Relaxed structures from a DFT study of these cases:
- tetrakis(dimethylamido)hafnium adsorbed on a full inhibitor layer of (diethylamino)trimethylsilane (bound by SiMe3(NEt2) + H* → SiC3H9* + C4H11N; 2.5 per nm²) on amorphous HfO2 with 6.7 OH per nm²
- the reaction Hf(NMe2)4 → HfC8H24N4(H)* (in which the surface's O-H bond parts, with what it took from the surface in brackets; Hf(NMe2)4 = tetrakis(dimethylamido)hafnium) at a full inhibitor layer of (diethylamino)trimethylsilane (bound by SiMe3(NEt2) + H* → SiC3H9* + C4H11N; 2.5 per nm²) on amorphous HfO2 with 6.7 OH per nm²
- the reaction O-H* + Hf(NMe2)4 → O-Hf(NMe2)3* + HNMe2 (Hf(NMe2)4 = tetrakis(dimethylamido)hafnium) at a full inhibitor layer of (diethylamino)trimethylsilane (bound by SiMe3(NEt2) + H* → SiC3H9* + C4H11N; 2.5 per nm²) on amorphous HfO2 with 6.7 OH per nm²
- the reaction O-[C3H9Si]* + Hf(NMe2)4 → O-Hf(NMe2)3* + [C3H9Si]NMe2 (Hf(NMe2)4 = tetrakis(dimethylamido)hafnium) at a full inhibitor layer of (diethylamino)trimethylsilane (bound by SiMe3(NEt2) + H* → SiC3H9* + C4H11N; 2.5 per nm²) on amorphous HfO2 with 6.7 OH per nm²
- tetrakis(dimethylamido)hafnium adsorbed on a full inhibitor layer of (diethylamino)trimethylsilane (bound by SiMe3(NEt2) + H* → SiC3H9* + C4H11N; 2.5 per nm²), less one molecule per cell, on amorphous HfO2 with 6.7 OH per nm²
- the reaction O-H* + Hf(NMe2)4 → O-Hf(NMe2)3* + HNMe2 (Hf(NMe2)4 = tetrakis(dimethylamido)hafnium) at a full inhibitor layer of (diethylamino)trimethylsilane (bound by SiMe3(NEt2) + H* → SiC3H9* + C4H11N; 2.5 per nm²), less one molecule per cell, on amorphous HfO2 with 6.7 OH per nm²
- the reaction Hf(NMe2)4 → HfC8H24N4(H)* (in which the surface's O-H bond parts, with what it took from the surface in brackets; Hf(NMe2)4 = tetrakis(dimethylamido)hafnium) at a full inhibitor layer of (diethylamino)trimethylsilane (bound by SiMe3(NEt2) + H* → SiC3H9* + C4H11N; 2.5 per nm²), less one molecule per cell, on amorphous HfO2 with 6.7 OH per nm²
- the reaction O-[C3H9Si]* + Hf(NMe2)4 → O-Hf(NMe2)3* + [C3H9Si]NMe2 (Hf(NMe2)4 = tetrakis(dimethylamido)hafnium) at a full inhibitor layer of (diethylamino)trimethylsilane (bound by SiMe3(NEt2) + H* → SiC3H9* + C4H11N; 2.5 per nm²), less one molecule per cell, on amorphous HfO2 with 6.7 OH per nm²

They can include metastable forms and reference structures, such as a clean host or a free molecule. Learned potentials proposed many of the starting structures, and made any amorphous part.

A slab (C6H30Hf28O63Si2), relaxed in r2SCAN+rVV10 with the first 49 atoms held:
129
Lattice="11.0452 0 0 -0.3012 10.8186 0 0 0 30" pbc="T T F"
H 3.936 6.808 6
O 4.147 7.473 6.655
H 0.503 1.544 7.021
H 2.618 3.776 7.005
O 1.034 0.885 7.479
O 1.971 3.436 7.627
H 6.892 8.544 7.691
O 1.544 9.102 7.87
O 9.528 8.735 8.066
Hf 3.057 7.979 8.209
H 4.377 10.627 8.22
O 2.018 6.307 8.3
O 4.565 9.685 8.312
O 6.901 8.257 8.61
Hf -0.088 9.996 8.559
O 10.165 4.413 8.75
Hf 2.333 1.742 8.914
O 4.261 1.958 8.916
Hf 1.026 4.792 8.981
H 6.879 6.044 8.958
O 9.872 0.572 9.287
O 6.962 5.309 9.578
O 7.571 2.533 9.751
Hf 8.725 8.243 9.782
O 1.72 0.124 9.932
Hf 5.617 9.168 10.042
O 1.548 3.061 10.13
Hf 8.717 4.309 10.109
O 3.958 7.954 10.117
Hf 5.618 2.347 10.356
O 9.403 6.454 10.389
O 10.53 9.066 10.431
O 5.564 0.263 10.567
Hf 8.797 1.012 10.78
O 7.66 9.826 10.836
O 0.983 5.385 10.872
O 5.046 4.194 10.951
O 6.887 7.56 10.973
O 9.74 2.813 11.216
Hf 6.206 5.764 11.69
O 1.466 8.172 11.661
Hf 0.733 10.249 11.7
Hf -0.152 6.857 11.828
Hf 0.517 3.438 11.92
O 7.726 4.499 11.956
O 4.279 2.079 12.061
O 6.846 1.814 12.203
Hf 3.387 7.977 12.179
O 5.192 9.052 12.168
O 9.967 0.176 12.261
O 0.995 1.492 12.349
O 4.181 6.122 12.348
Hf 5.16 0.298 12.629
O 10.292 5.045 12.602
O 2.787 10.187 12.55
Hf 7.387 8.705 12.741
Hf 4.044 3.955 12.821
O 9.409 8.104 12.789
O 2.075 3.989 13.153
O 6.755 6.896 13.473
O 6.702 10.471 13.48
Hf 7.493 3.15 13.592
O 5.811 4.311 13.607
O 0.446 9.914 13.731
O 0.379 6.887 13.926
Hf 10.789 1.072 13.995
O -0.057 3.164 14.216
O 3 8.111 14.242
O 8.863 1.745 14.272
O 4.47 0.063 14.529
Hf 10.23 5.164 14.587
Hf 10.146 8.613 14.748
O 8.29 4.706 14.823
O 7.95 8.782 14.831
Hf 2.249 10.084 14.754
O 3.884 2.805 14.893
H 5.795 4.893 14.939
O 6.549 1.903 15.048
Hf 7.901 0.153 15.14
O 1.561 1.237 15.079
Hf 1.874 3.344 15.117
O 3.22 5.232 15.115
Hf 7.423 6.718 15.375
Hf 1.906 6.823 15.38
O 9.623 10.537 15.4
O 9.462 6.856 15.631
O 0.762 5.049 15.816
O 5.88 5.338 15.865
O 0.992 8.641 15.869
Hf 4.863 1.419 15.961
O 3.089 10.771 16.691
O 6.206 10.808 16.69
Hf 4.193 4.836 16.881
O 6.603 7.737 16.902
H 6.073 9.892 16.993
H 10.447 3.02 17.24
O 2.533 3.474 17.179
O 2.941 6.577 17.203
H 2.749 0.067 17.397
H 0.159 1.423 17.386
O 5.116 2.935 17.464
H 5.992 7.264 17.482
H 6.002 3.037 17.826
C -0.024 2.368 17.906
H 7.743 4.31 17.97
H 3.033 7.092 18.006
H 8.261 5.959 18.303
Si 1.553 3.185 18.495
O 5.01 5.624 18.53
H 0.647 5.476 18.694
H 10.381 2.152 18.767
C 7.839 5.06 18.763
H 2.708 1.086 19.242
C 1.175 4.79 19.359
H 8.581 4.688 19.476
Si 6.217 5.463 19.627
C 2.463 2.059 19.673
H 2.092 5.28 19.701
H 6.654 7.884 19.864
H 3.403 2.517 19.988
H 0.551 4.611 20.238
H 5.748 3.113 20.321
H 1.864 1.876 20.568
C 6.406 7.071 20.552
C 5.798 4.084 20.82
H 5.48 7.337 21.068
H 4.83 4.262 21.294
H 7.199 7.018 21.302
H 6.546 4.009 21.613

A slab (C14H54Hf29N4O63Si2), relaxed in r2SCAN+rVV10 with the first 49 atoms held:
166
Lattice="11.0452 0 0 -0.3012 10.8186 0 0 0 32.5" pbc="T T F"
H 3.936 6.808 6
O 4.147 7.473 6.655
H 0.503 1.544 7.021
H 2.618 3.776 7.005
O 1.034 0.885 7.479
O 1.971 3.436 7.627
H 6.892 8.544 7.691
O 1.544 9.102 7.869
O 9.528 8.735 8.066
Hf 3.057 7.979 8.209
H 4.377 10.627 8.22
O 2.018 6.307 8.3
O 4.565 9.685 8.312
O 6.901 8.257 8.61
Hf -0.088 9.996 8.559
O 10.165 4.413 8.75
Hf 2.333 1.742 8.914
O 4.261 1.958 8.916
Hf 1.026 4.792 8.981
H 6.879 6.044 8.958
O 9.872 0.572 9.287
O 6.962 5.309 9.578
O 7.571 2.533 9.751
Hf 8.725 8.243 9.782
O 1.72 0.124 9.932
Hf 5.617 9.168 10.042
O 1.548 3.061 10.13
Hf 8.717 4.309 10.109
O 3.958 7.954 10.117
Hf 5.618 2.347 10.356
O 9.403 6.454 10.389
O 10.53 9.066 10.431
O 5.564 0.263 10.567
Hf 8.797 1.012 10.78
O 7.66 9.826 10.836
O 0.983 5.385 10.872
O 5.046 4.194 10.951
O 6.887 7.56 10.973
O 9.74 2.813 11.216
Hf 6.206 5.764 11.69
O 1.466 8.172 11.661
Hf 0.733 10.249 11.7
Hf -0.152 6.857 11.828
Hf 0.517 3.438 11.92
O 7.726 4.499 11.956
O 4.279 2.079 12.061
O 6.846 1.814 12.203
Hf 3.387 7.977 12.179
O 5.192 9.052 12.168
O 9.969 0.171 12.26
O 4.186 6.128 12.346
O 0.998 1.488 12.354
Hf 5.166 0.301 12.632
O 10.285 5.045 12.594
O 2.786 10.188 12.562
Hf 7.388 8.701 12.74
Hf 4.043 3.963 12.828
O 9.409 8.103 12.792
O 2.069 3.989 13.126
O 6.756 6.896 13.471
O 6.719 10.472 13.472
Hf 7.497 3.159 13.587
O 5.815 4.308 13.615
O 0.453 9.913 13.733
O 0.376 6.887 13.932
Hf 10.785 1.069 13.993
O -0.062 3.169 14.199
O 8.867 1.748 14.283
O 3.02 8.107 14.256
O 4.207 10.817 14.543
Hf 10.243 5.179 14.577
Hf 10.167 8.597 14.742
Hf 2.264 10.059 14.74
O 3.853 2.738 14.809
O 8.293 4.728 14.82
O 7.946 8.77 14.841
H 5.752 4.945 14.948
O 6.558 1.906 15.041
O 3.251 5.177 15.036
Hf 7.903 0.15 15.138
O 1.527 1.243 15.097
Hf 1.872 3.332 15.076
Hf 7.437 6.717 15.374
Hf 1.976 6.785 15.44
O 9.623 10.527 15.404
O 9.477 6.856 15.657
O 0.77 5.035 15.81
Hf 4.854 1.441 15.922
O 5.838 5.411 15.858
O 1.007 8.638 15.872
O 3.321 0.088 16.685
O 6.224 10.814 16.707
Hf 4.133 4.93 16.898
O 6.725 7.683 17.008
H 6.109 9.896 17.01
H 2.579 0.473 17.162
H 10.452 2.643 17.2
O 2.497 3.491 17.161
O 2.911 6.506 17.219
O 5.043 2.93 17.434
H 0.355 1.198 17.528
H 7.679 3.966 17.485
H 6.084 7.19 17.538
H 5.944 3.031 17.757
C 0.05 2.161 17.946
H 10.17 9.28 17.88
H 8.466 5.458 17.953
H 0.367 5.446 18.211
H 10.759 7.647 18.158
H 9.02 7.957 18.215
H 1.826 9.235 18.219
H 3.574 9.124 18.321
Si 1.479 3.26 18.437
C 7.935 4.585 18.35
C 9.998 8.376 18.483
O 5.164 5.518 18.568
H 2.628 7.109 18.705
H 10.47 1.969 18.824
C 2.657 9.084 18.91
H 8.659 4.029 18.955
C 0.775 4.89 19.058
Si 6.494 5.147 19.429
H 2.91 1.544 19.532
H 1.601 5.451 19.507
N 2.527 7.754 19.546
H 7.071 7.519 19.694
H 2.684 9.87 19.666
C 2.478 2.507 19.82
H 0.001 4.716 19.808
H 9.317 10.598 19.833
H 4.609 7.63 19.883
N 10.105 8.649 19.91
H 3.316 3.165 20.068
H 5.814 2.857 20.189
H 8.135 9.339 20.208
C 7.108 6.652 20.358
C 3.678 7.506 20.437
C 9.173 9.65 20.371
H 1.88 2.36 20.723
C 6.116 3.79 20.67
H 8.152 6.524 20.658
Hf 0.613 7.696 20.716
H 0.789 10.692 20.721
H 3.655 6.479 20.806
H 6.994 3.58 21.289
H 5.307 4.09 21.343
H 6.525 6.878 21.256
H 3.65 8.202 21.278
H 9.314 9.834 21.438
C 1.142 10.519 21.739
H 2.457 0.118 21.822
H 1.911 5.19 21.832
N 0.115 6.271 22.061
N 1.113 9.106 22.071
H 0.509 4.194 22.22
H 0.798 0.279 22.418
C 0.983 5.169 22.412
H 9.342 7.156 22.617
H 9.349 5.391 22.717
C 9.96 6.292 22.87
H 1.259 5.195 23.477
C 1.497 8.897 23.453
H 2.52 9.254 23.644
H 1.451 7.838 23.709
H 10.202 6.348 23.942
H 0.833 9.446 24.137

A slab (C14H54Hf29N4O63Si2), relaxed in r2SCAN+rVV10 with the first 49 atoms held:
166
Lattice="11.0452 0 0 -0.3012 10.8186 0 0 0 32.5" pbc="T T F"
H 3.936 6.808 6
O 4.147 7.473 6.655
H 0.503 1.544 7.021
H 2.618 3.776 7.005
O 1.034 0.885 7.479
O 1.971 3.436 7.627
H 6.892 8.544 7.691
O 1.544 9.102 7.869
O 9.528 8.735 8.066
Hf 3.057 7.979 8.209
H 4.377 10.627 8.22
O 2.018 6.307 8.3
O 4.565 9.685 8.312
O 6.901 8.257 8.61
Hf -0.088 9.996 8.559
O 10.165 4.413 8.75
Hf 2.333 1.742 8.914
O 4.261 1.958 8.916
Hf 1.026 4.792 8.981
H 6.879 6.044 8.958
O 9.872 0.572 9.287
O 6.962 5.309 9.578
O 7.571 2.533 9.751
Hf 8.725 8.243 9.782
O 1.72 0.124 9.932
Hf 5.617 9.168 10.042
O 1.548 3.061 10.13
Hf 8.717 4.309 10.109
O 3.958 7.954 10.117
Hf 5.618 2.347 10.356
O 9.403 6.454 10.389
O 10.53 9.066 10.431
O 5.564 0.263 10.567
Hf 8.797 1.012 10.78
O 7.66 9.826 10.836
O 0.983 5.385 10.872
O 5.046 4.194 10.951
O 6.887 7.56 10.973
O 9.74 2.813 11.216
Hf 6.206 5.764 11.69
O 1.466 8.172 11.661
Hf 0.733 10.249 11.7
Hf -0.152 6.857 11.828
Hf 0.517 3.438 11.92
O 7.726 4.499 11.956
O 4.279 2.079 12.061
O 6.846 1.814 12.203
Hf 3.387 7.977 12.179
O 5.192 9.052 12.168
O 9.969 0.172 12.261
O 4.19 6.131 12.349
O 1 1.49 12.356
Hf 5.166 0.303 12.633
O 10.285 5.045 12.597
O 2.786 10.188 12.565
Hf 7.39 8.703 12.738
Hf 4.045 3.959 12.828
O 9.409 8.105 12.79
O 2.068 4.003 13.125
O 6.758 6.897 13.469
O 6.72 10.474 13.47
Hf 7.494 3.162 13.586
O 5.816 4.313 13.616
O 0.452 9.913 13.732
O 0.372 6.885 13.938
Hf 10.785 1.069 13.994
O -0.06 3.168 14.197
O 8.866 1.75 14.284
O 3.014 8.105 14.26
O 4.509 0.003 14.545
Hf 10.242 5.177 14.582
Hf 10.164 8.599 14.742
Hf 2.266 10.061 14.736
O 3.852 2.733 14.773
O 8.292 4.727 14.827
O 7.948 8.772 14.839
O 6.555 1.908 15.036
H 5.746 4.949 14.965
Hf 7.9 0.154 15.137
O 1.531 1.241 15.095
Hf 1.876 3.333 15.067
O 3.25 5.183 15.052
Hf 7.433 6.721 15.368
Hf 1.964 6.787 15.448
O 9.622 10.529 15.407
O 9.472 6.857 15.661
O 0.77 5.025 15.817
Hf 4.848 1.458 15.916
O 5.834 5.419 15.869
O 0.997 8.642 15.876
O 6.521 0.003 16.705
O 3.325 0.094 16.687
Hf 4.122 4.952 16.912
O 6.695 7.709 16.983
H 6.096 9.9 16.993
H 2.572 0.478 17.147
O 2.547 3.445 17.136
H 10.542 2.551 17.237
O 2.876 6.513 17.238
O 5.082 2.965 17.413
H 0.401 1.072 17.529
H 6.038 7.216 17.493
H 6.002 3.106 17.662
H 7.795 4.004 17.79
H 10.125 8.955 17.799
C 0.141 2.041 17.963
H 8.43 5.626 17.978
H 3.235 9.177 18.238
H 1.483 9.26 18.233
H 0.498 5.301 18.316
H 10.479 7.315 18.341
H 8.801 7.878 18.305
Si 1.592 3.121 18.439
C 7.982 4.792 18.527
C 9.829 8.185 18.526
O 5.15 5.55 18.575
H 2.359 7.144 18.712
H 10.576 1.868 18.856
C 2.354 9.129 18.878
C 0.914 4.711 19.136
H 8.749 4.419 19.213
H 3.089 1.371 19.412
H 9.326 10.629 19.448
Si 6.466 5.343 19.501
N 2.291 7.802 19.54
H 1.721 5.274 19.612
H 4.395 7.749 19.64
H 6.7 7.788 19.639
H 2.418 9.924 19.624
C 2.658 2.319 19.745
H 0.139 4.519 19.88
N 9.972 8.675 19.895
H 3.496 2.981 19.98
H 8.066 9.553 20.064
C 9.125 9.817 20.161
C 6.88 6.972 20.343
C 3.542 7.587 20.298
H 5.953 3.061 20.362
H 3.596 6.555 20.647
H 7.93 7.047 20.633
H 2.096 2.142 20.666
C 6.131 4.041 20.812
Hf 0.46 7.827 20.838
H 0.785 10.715 20.865
H 3.59 8.275 21.146
H 6.271 7.147 21.235
H 9.294 10.189 21.174
H 5.247 4.297 21.405
H 6.975 3.945 21.502
H 10.007 4.352 21.787
H 8.999 5.809 21.781
N 0.008 6.182 21.91
C 1.065 10.552 21.91
H 2.394 0.102 22.042
H 1.451 4.624 22.023
C 9.9 5.367 22.202
H 2.09 6.255 22.273
N 0.941 9.151 22.273
H 0.705 0.361 22.527
C 1.221 5.607 22.461
H 9.754 5.257 23.286
H 1.153 5.486 23.552
C 1.17 8.947 23.688
H 1.033 7.899 23.952
H 2.187 9.249 23.978
H 0.469 9.542 24.291

A slab (C6H30Hf28O63Si2), relaxed in r2SCAN+rVV10 with the first 49 atoms held:
129
Lattice="11.0452 0 0 -0.3012 10.8186 0 0 0 30" pbc="T T F"
H 3.936 6.808 6
O 4.147 7.473 6.655
H 0.503 1.544 7.021
H 2.618 3.776 7.005
O 1.034 0.885 7.479
O 1.971 3.436 7.627
H 6.892 8.544 7.691
O 1.544 9.102 7.87
O 9.528 8.735 8.066
Hf 3.057 7.979 8.209
H 4.377 10.627 8.22
O 2.018 6.307 8.3
O 4.565 9.685 8.312
O 6.901 8.257 8.61
Hf -0.088 9.996 8.559
O 10.165 4.413 8.75
Hf 2.333 1.742 8.914
O 4.261 1.958 8.916
Hf 1.026 4.792 8.981
H 6.879 6.044 8.958
O 9.872 0.572 9.287
O 6.962 5.309 9.578
O 7.571 2.533 9.751
Hf 8.725 8.243 9.782
O 1.72 0.124 9.932
Hf 5.617 9.168 10.042
O 1.548 3.061 10.13
Hf 8.717 4.309 10.109
O 3.958 7.954 10.117
Hf 5.618 2.347 10.356
O 9.403 6.454 10.389
O 10.53 9.066 10.431
O 5.564 0.263 10.567
Hf 8.797 1.012 10.78
O 7.66 9.826 10.836
O 0.983 5.385 10.872
O 5.046 4.194 10.951
O 6.887 7.56 10.973
O 9.74 2.813 11.216
Hf 6.206 5.764 11.69
O 1.466 8.172 11.661
Hf 0.733 10.249 11.7
Hf -0.152 6.857 11.828
Hf 0.517 3.438 11.92
O 7.726 4.499 11.956
O 4.279 2.079 12.061
O 6.846 1.814 12.203
Hf 3.387 7.977 12.179
O 5.192 9.052 12.168
O 9.966 0.175 12.262
O 0.995 1.492 12.349
O 4.18 6.122 12.348
Hf 5.159 0.298 12.629
O 10.292 5.045 12.602
O 2.787 10.187 12.55
Hf 7.387 8.705 12.741
Hf 4.044 3.956 12.821
O 9.409 8.104 12.789
O 2.075 3.989 13.153
O 6.754 6.897 13.473
O 6.701 10.471 13.481
Hf 7.493 3.15 13.592
O 5.811 4.311 13.607
O 0.446 9.914 13.731
O 0.379 6.887 13.926
Hf 10.789 1.072 13.995
O -0.058 3.164 14.216
O 3.001 8.111 14.242
O 8.863 1.744 14.273
O 4.47 0.063 14.529
Hf 10.23 5.164 14.587
Hf 10.145 8.613 14.748
O 8.291 4.706 14.823
O 7.95 8.782 14.831
Hf 2.249 10.085 14.755
O 3.884 2.805 14.893
H 5.796 4.891 14.94
O 6.549 1.903 15.048
Hf 7.9 0.153 15.141
O 1.562 1.236 15.078
Hf 1.874 3.344 15.116
O 3.221 5.231 15.114
Hf 7.423 6.717 15.374
Hf 1.907 6.823 15.379
O 9.623 10.536 15.401
O 9.461 6.855 15.631
O 0.763 5.049 15.815
O 5.881 5.337 15.866
O 0.992 8.641 15.869
Hf 4.863 1.419 15.962
O 3.09 10.772 16.691
O 6.205 10.809 16.692
Hf 4.193 4.835 16.88
O 6.604 7.735 16.902
H 6.071 9.893 16.994
H 10.452 3.012 17.23
O 2.533 3.473 17.178
O 2.941 6.577 17.202
H 2.753 0.068 17.4
H 0.16 1.415 17.397
O 5.116 2.935 17.465
H 5.992 7.262 17.481
H 6.003 3.042 17.824
C -0.023 2.366 17.907
H 3.032 7.091 18.006
H 7.762 4.242 18.062
H 8.234 5.926 18.274
Si 1.553 3.184 18.495
O 5.009 5.621 18.531
H 0.657 5.479 18.678
H 10.376 2.161 18.766
C 7.835 5.051 18.797
H 2.653 1.064 19.264
C 1.171 4.792 19.354
H 8.585 4.752 19.535
Si 6.207 5.474 19.639
C 2.466 2.06 19.672
H 2.084 5.278 19.71
H 6.664 7.895 19.835
H 3.436 2.49 19.933
H 0.53 4.617 20.222
H 5.737 3.137 20.37
C 6.4 7.098 20.536
H 1.898 1.931 20.597
C 5.773 4.118 20.851
H 5.471 7.382 21.037
H 4.794 4.299 21.303
H 7.185 7.051 21.295
H 6.506 4.061 21.66

A slab (C14H54Hf29N4O63Si2), relaxed in r2SCAN+rVV10 with the first 49 atoms held:
166
Lattice="11.0452 0 0 -0.3012 10.8186 0 0 0 32.5" pbc="T T F"
H 3.936 6.808 6
O 4.147 7.473 6.655
H 0.503 1.544 7.021
H 2.618 3.776 7.005
O 1.034 0.885 7.479
O 1.971 3.436 7.627
H 6.892 8.544 7.691
O 1.544 9.102 7.869
O 9.528 8.735 8.066
Hf 3.057 7.979 8.209
H 4.377 10.627 8.22
O 2.018 6.307 8.3
O 4.565 9.685 8.312
O 6.901 8.257 8.61
Hf -0.088 9.996 8.559
O 10.165 4.413 8.75
Hf 2.333 1.742 8.914
O 4.261 1.958 8.916
Hf 1.026 4.792 8.981
H 6.879 6.044 8.958
O 9.872 0.572 9.287
O 6.962 5.309 9.578
O 7.571 2.533 9.751
Hf 8.725 8.243 9.782
O 1.72 0.124 9.932
Hf 5.617 9.168 10.042
O 1.548 3.061 10.13
Hf 8.717 4.309 10.109
O 3.958 7.954 10.117
Hf 5.618 2.347 10.356
O 9.403 6.454 10.389
O 10.53 9.066 10.431
O 5.564 0.263 10.567
Hf 8.797 1.012 10.78
O 7.66 9.826 10.836
O 0.983 5.385 10.872
O 5.046 4.194 10.951
O 6.887 7.56 10.973
O 9.74 2.813 11.216
Hf 6.206 5.764 11.69
O 1.466 8.172 11.661
Hf 0.733 10.249 11.7
Hf -0.152 6.857 11.828
Hf 0.517 3.438 11.92
O 7.726 4.499 11.956
O 4.279 2.079 12.061
O 6.846 1.814 12.203
Hf 3.387 7.977 12.179
O 5.192 9.052 12.168
O 9.967 0.175 12.258
O 0.997 1.49 12.343
O 4.182 6.127 12.347
Hf 5.163 0.3 12.631
O 10.283 5.047 12.592
O 2.787 10.188 12.56
Hf 7.384 8.694 12.748
Hf 4.043 3.957 12.819
O 9.406 8.102 12.803
O 2.072 4.015 13.14
O 6.751 6.892 13.471
O 6.712 10.469 13.48
Hf 7.488 3.157 13.587
O 5.811 4.319 13.607
O 0.445 9.91 13.73
O 0.387 6.879 13.931
Hf 10.781 1.068 13.984
O -0.06 3.161 14.184
O 8.859 1.748 14.282
O 2.999 8.107 14.258
O 4.488 0.046 14.537
Hf 10.239 5.163 14.575
Hf 2.254 10.081 14.749
O 3.866 2.787 14.802
O 8.292 4.714 14.829
Hf 10.153 8.61 14.757
O 7.927 8.762 14.862
O 6.543 1.914 15.033
H 5.748 4.923 14.958
Hf 7.892 0.16 15.143
O 1.552 1.237 15.056
Hf 1.875 3.334 15.085
O 3.23 5.234 15.123
Hf 7.456 6.693 15.377
Hf 1.909 6.81 15.413
O 9.61 10.531 15.392
O 9.488 6.846 15.635
O 0.759 5.019 15.807
Hf 4.839 1.466 15.931
O 5.843 5.376 15.873
O 0.986 8.649 15.873
O 3.372 0.045 16.671
O 6.511 0.059 16.717
Hf 4.158 4.895 16.926
H 10.455 2.725 16.957
O 2.542 3.42 17.147
O 6.808 7.537 17.082
H 6.055 10.004 17.105
H 0.235 1.193 17.277
O 2.81 6.499 17.272
H 2.746 0.196 17.384
O 5.097 2.98 17.434
H 6.186 6.979 17.575
C -0.023 2.164 17.706
H 6.012 3.112 17.708
H 7.347 4.673 17.842
H 8.078 3.063 18.016
H 2.825 6.887 18.214
H 4.069 8.834 18.193
H 9.05 4.499 18.266
H 2.331 9.066 18.292
Si 1.468 3.079 18.37
C 8.054 4.079 18.427
H 0.33 5.248 18.412
H 10.342 1.986 18.546
O 5.019 5.688 18.57
C 3.234 8.9 18.896
H 7.15 8.955 18.943
C 0.916 4.681 19.14
H 8.177 6.752 19.069
H 2.135 0.888 19.342
H 1.755 5.313 19.431
H 3.394 9.787 19.527
H 6.148 10.326 19.456
C 2.297 1.938 19.606
H 3.376 2.098 19.664
N 3.106 7.675 19.677
C 6.716 9.451 19.813
H 1.008 7.861 19.908
H 5.25 3.3 19.972
H 0.308 4.503 20.029
C 8.338 6.638 20.142
Si 7.596 4.061 20.235
Hf 4.947 6.737 20.223
H 6.348 1.962 20.314
H 9.351 6.247 20.312
H 7.539 9.845 20.434
C 1.922 7.768 20.514
H 1.882 2.074 20.608
C 6.109 3 20.57
H 8.273 7.621 20.604
N 5.864 8.549 20.551
H 3.353 4.271 20.653
N 7.301 5.759 20.739
H 9.374 2.442 20.805
H 1.818 6.885 21.146
H 1.959 8.651 21.175
C 9.001 3.362 21.263
H 4.755 10.188 21.316
H 9.846 4.043 21.364
H 5.827 3.021 21.625
C 5.211 9.242 21.645
C 3.355 4.602 21.692
N 4.195 5.767 21.866
H 2.309 4.804 21.974
H 4.399 8.64 22.075
C 7.388 5.895 22.207
H 8.659 3.107 22.269
H 3.695 3.753 22.305
H 7.088 6.908 22.492
H 5.906 9.484 22.466
H 8.411 5.733 22.567
H 6.719 5.186 22.695
C 4.185 6.182 23.251
H 4.859 7.022 23.425
H 3.177 6.485 23.58
H 4.504 5.364 23.916

A slab (C9H39Hf29N3O63Si), relaxed in r2SCAN+rVV10 with the first 49 atoms held:
144
Lattice="11.0452 0 0 -0.3012 10.8186 0 0 0 32.5" pbc="T T F"
H 3.936 6.808 6
O 4.147 7.473 6.655
H 0.503 1.544 7.021
H 2.618 3.776 7.005
O 1.034 0.885 7.479
O 1.971 3.436 7.627
H 6.892 8.544 7.691
O 1.544 9.102 7.869
O 9.528 8.735 8.066
Hf 3.057 7.979 8.209
H 4.377 10.627 8.22
O 2.018 6.307 8.3
O 4.565 9.685 8.312
O 6.901 8.257 8.61
Hf -0.088 9.996 8.559
O 10.165 4.413 8.75
Hf 2.333 1.742 8.914
O 4.261 1.958 8.916
Hf 1.026 4.792 8.981
H 6.879 6.044 8.958
O 9.872 0.572 9.287
O 6.962 5.309 9.578
O 7.571 2.533 9.751
Hf 8.725 8.243 9.782
O 1.72 0.124 9.932
Hf 5.617 9.168 10.042
O 1.548 3.061 10.13
Hf 8.717 4.309 10.109
O 3.958 7.954 10.117
Hf 5.618 2.347 10.356
O 9.403 6.454 10.389
O 10.53 9.066 10.431
O 5.564 0.263 10.567
Hf 8.797 1.012 10.78
O 7.66 9.826 10.836
O 0.983 5.385 10.872
O 5.046 4.194 10.951
O 6.887 7.56 10.973
O 9.74 2.813 11.216
Hf 6.206 5.764 11.69
O 1.466 8.172 11.661
Hf 0.733 10.249 11.7
Hf -0.152 6.857 11.828
Hf 0.517 3.438 11.92
O 7.726 4.499 11.956
O 4.279 2.079 12.061
O 6.846 1.814 12.203
Hf 3.387 7.977 12.179
O 5.192 9.052 12.168
O 9.955 0.163 12.264
O 0.981 1.477 12.335
O 4.177 6.112 12.337
O 2.789 10.176 12.548
Hf 5.163 0.301 12.631
O 10.292 5.041 12.593
Hf 7.388 8.701 12.74
Hf 4.045 3.99 12.798
O 9.41 8.09 12.783
O 2.094 3.892 13.145
O 6.737 6.894 13.478
O 6.701 10.466 13.473
Hf 7.485 3.136 13.604
O 5.794 4.279 13.631
O 0.447 9.902 13.728
O 0.381 6.88 13.925
Hf 10.787 1.064 13.984
O -0.069 3.161 14.204
O 3.008 8.099 14.244
O 8.867 1.739 14.263
O 4.452 0.087 14.525
Hf 10.218 5.165 14.576
Hf 10.152 8.599 14.746
O 8.276 4.709 14.823
O 7.957 8.779 14.808
Hf 2.247 10.072 14.751
H 5.8 4.881 14.995
O 3.19 5.191 15.038
Hf 7.918 0.137 15.129
O 1.564 1.231 15.058
O 6.562 1.866 15.053
Hf 1.848 3.327 15.128
O 3.912 2.852 15.171
Hf 7.412 6.703 15.385
Hf 1.922 6.794 15.392
O 9.636 10.528 15.399
O 9.451 6.846 15.628
O 0.741 5.049 15.803
O 5.867 5.327 15.916
O 0.994 8.62 15.871
Hf 4.921 1.336 16.032
O 6.245 10.709 16.686
O 3.077 10.754 16.682
Hf 4.152 4.63 16.813
O 6.721 7.769 16.93
H 6.176 9.768 16.943
O 2.356 3.472 17.21
O 2.97 6.442 17.182
H 10.897 1.635 17.257
H 10.18 3.261 17.266
H 2.76 0.073 17.404
O 5.056 2.753 17.553
H 6.578 7.448 17.84
C 10.748 2.538 17.857
H 2.938 6.797 18.082
H 4.455 8.714 18.275
H 5.462 2.94 18.401
H 2.721 8.966 18.417
Si 1.327 3.228 18.482
H 10.122 2.255 18.71
O 4.743 5.101 18.68
H 0.583 5.563 18.727
H 8.64 6.76 18.658
C 3.65 8.883 18.999
H 1.935 0.933 19.233
H 7.799 9.043 19.181
H 7.756 5.364 19.297
C 1.037 4.827 19.395
C 8.064 6.391 19.52
H 3.828 9.86 19.478
C 2.105 1.947 19.607
H 3.184 2.095 19.689
H 1.97 5.252 19.776
N 6.901 7.225 19.783
N 3.572 7.807 19.973
C 7.273 8.605 20.041
Hf 5.046 6.384 20.066
H 0.366 4.679 20.246
H 6.384 9.213 20.232
H 1.498 8.019 20.338
H 8.747 6.357 20.381
H 1.681 1.986 20.614
C 2.456 8.001 20.879
H 7.935 8.692 20.915
H 3.686 3.866 21.196
H 2.541 8.955 21.421
H 2.415 7.196 21.614
N 4.888 5.45 21.863
C 4.166 4.22 22.111
H 4.83 3.421 22.474
H 6.085 6.871 22.845
H 3.38 4.356 22.869
C 5.547 5.942 23.055
H 6.276 5.218 23.45
H 4.825 6.15 23.859
